Relaxed structures: GaAs0.3125Sb0.6875/Al0.8125Ga0.1875Sb on GaSb(001)

Each layer is strained to the substrate's lattice, and an alloy is one quasirandom cell.

A superlattice of the two layers (Al19As9Ga29Sb39), relaxed in r2SCAN:
96
Lattice="8.6394 0 0 0 8.6394 0 0 0 36.1105" pbc="T T T"
Ga 0.001 4.348 0.674
Ga 4.318 4.319 0.729
Ga 0.085 8.604 0.788
Ga 4.221 8.635 0.837
Sb 2.134 4.336 2.214
Sb 6.505 4.336 2.223
As 2.13 8.616 2.241
Sb 6.498 8.625 2.272
Ga 2.067 2.071 3.623
Ga 6.595 2.181 3.736
Ga 2.143 6.559 3.701
Ga 6.491 6.461 3.802
As 0.045 2.16 5.101
Sb 4.296 2.161 5.087
As 0.031 6.483 5.104
As 4.286 6.477 5.087
Ga 0.011 8.636 6.421
Ga 0.103 4.33 6.477
Ga 4.211 4.418 6.529
Ga 4.313 8.537 6.474
As 2.149 4.346 7.942
Sb 6.485 4.342 7.962
Sb 2.152 8.629 7.962
Sb 6.49 8.624 7.955
Ga 2.162 2.273 9.366
Ga 2.145 6.382 9.392
Ga 6.472 2.15 9.475
Ga 6.495 6.497 9.508
Sb 0.035 2.167 10.96
Sb 4.28 2.169 10.971
Sb 0.04 6.477 10.972
Sb 4.282 6.475 10.977
Ga 4.19 0.004 12.536
Ga 0.003 4.332 12.472
Ga 4.319 4.319 12.503
Ga 0.126 8.63 12.51
Sb 6.495 8.633 13.938
Sb 2.143 4.325 14
Sb 6.5 4.331 14.002
As 2.14 8.631 13.999
Ga 2.076 2.066 15.411
Ga 6.586 2.141 15.466
Ga 6.486 6.504 15.52
Ga 2.151 6.567 15.461
As 0.013 6.508 16.848
As 4.308 6.501 16.839
As 0.02 2.132 16.86
Sb 4.32 2.139 16.864
Al 0.02 4.333 18.149
Ga 4.304 4.427 18.246
Al 0.001 8.627 18.206
Al 4.323 8.517 18.292
Sb 6.499 4.346 19.737
Sb 2.141 4.342 19.766
Sb 2.141 8.618 19.794
Sb 6.501 8.609 19.799
Al 2.164 2.167 21.309
Al 6.476 2.173 21.299
Ga 6.508 6.46 21.34
Al 2.139 6.472 21.352
Sb 4.323 2.169 22.871
Sb 8.637 2.164 22.864
Sb 4.333 6.468 22.87
Sb 8.633 6.472 22.914
Al 4.326 -0.001 24.426
Al 8.635 0.01 24.441
Ga 4.323 4.32 24.425
Al 8.637 4.306 24.443
Sb 2.166 0 25.995
Sb 6.474 0.003 25.998
Sb 2.171 4.315 25.982
Sb 6.469 4.314 25.985
Al 2.164 6.469 27.548
Al 6.473 6.472 27.545
Al 2.166 2.166 27.554
Al 6.472 2.165 27.551
Sb 4.324 2.17 29.116
Sb 8.633 2.168 29.107
Sb 4.322 6.467 29.113
Sb 8.635 6.47 29.102
Ga 4.33 4.318 30.675
Al 8.623 4.321 30.68
Al 4.321 8.638 30.654
Al 8.635 8.636 30.653
Sb 2.161 0.005 32.2
Sb 2.167 4.313 32.208
Sb 6.474 8.638 32.212
Sb 6.464 4.323 32.264
Al 2.175 6.483 33.743
Al 6.471 2.13 33.807
Al 2.161 2.155 33.769
Ga 6.458 6.51 33.787
Sb 0.014 2.131 35.339
Sb 0.009 6.504 35.276
Sb 4.305 6.504 35.343
Sb 4.298 2.13 35.354
